Relaxed structures from a DFT study of the aqueous cleavage of the Si-C bond of Si(OH)2F-CH2SiH3 (a cluster model of SiC or SiCO) by water; 3 further explicit waters

They can include metastable forms and fragments. Learned potentials proposed many of the starting structures.

The reactants' complex (1 C, 1 F, 15 H, 6 O and 2 Si atoms, singlet), relaxed in B3LYP-D4 in a continuum of water:
25
pbc="F F F"
O -0.471 -1.178 -0.831
Si 0.986 -0.494 -1.121
O 1.637 0.174 0.214
F 1.889 -1.776 -1.549
C 1.023 0.723 -2.5
Si 0.076 2.328 -2.279
O -0.44 -3.002 1.3
O -2.363 0.276 0.272
O 0.845 -0.956 2.535
O -1.241 0.845 2.688
H -1.207 -0.607 -0.449
H 1.439 -0.229 1.1
H 0.646 0.224 -3.41
H 2.079 0.985 -2.693
H -1.365 2.065 -2.027
H 0.188 3.161 -3.504
H 0.613 3.106 -1.133
H -0.489 -2.49 0.462
H 0.078 -3.793 1.083
H -2.496 1.103 -0.217
H -1.983 0.548 1.149
H 0.437 -1.802 2.217
H 1.447 -1.19 3.258
H -0.866 1.739 2.722
H -0.462 0.24 2.716

The products' complex (1 C, 1 F, 15 H, 6 O and 2 Si atoms, singlet), relaxed in B3LYP-D4 in a continuum of water:
25
pbc="F F F"
O -0.912 -1.96 2.666
Si 0.39 -1.184 2.083
O 0.333 0.425 2.308
F 1.625 -1.677 2.982
C 2.253 1.567 -0.784
Si 1.709 0.924 -2.452
O -1.105 1.756 0.403
O -2.894 -2.117 0.86
O -1.339 -0.655 -0.91
O 0.746 -1.607 0.554
H -1.686 -2.079 2.048
H -0.186 0.968 1.663
H 1.613 1.164 0.014
H 3.294 1.27 -0.576
H 2.594 1.438 -3.533
H 1.752 -0.561 -2.502
H 0.321 1.353 -2.769
H -1.924 2.183 0.703
H -0.598 2.456 -0.039
H 2.194 2.667 -0.755
H -3.052 -3.017 0.535
H -1.412 -0.621 -1.876
H -1.336 0.281 -0.599
H -2.465 -1.643 0.109
H 0.087 -1.332 -0.131

An intermediate (1 C, 1 F, 15 H, 6 O and 2 Si atoms, singlet), relaxed in B3LYP-D4 in a continuum of water:
25
pbc="F F F"
O 1.52 0.522 0.9
Si -0.142 0.592 0.535
O -0.925 -0.907 0.217
F -0.442 0.301 2.234
C -1.101 2.209 0.6
Si -2.929 2.01 0.27
O 0.166 0.681 -1.223
O 1.394 -1.218 -2.573
O 2.437 -2.069 1.2
O 0.733 -2.696 -0.629
H 2.067 0.696 0.12
H -1.312 -1.279 1.024
H -0.997 2.674 1.595
H -0.717 2.925 -0.147
H -3.561 1.09 1.253
H -3.179 1.459 -1.089
H -3.644 3.313 0.358
H 0.975 -0.422 -2.117
H 0.374 1.571 -1.538
H 2.342 -1.025 -2.626
H 1.093 -2.209 -1.474
H 2.153 -1.122 1.256
H 2.258 -2.449 2.074
H -0.013 -2.066 -0.316
H 1.451 -2.581 0.094
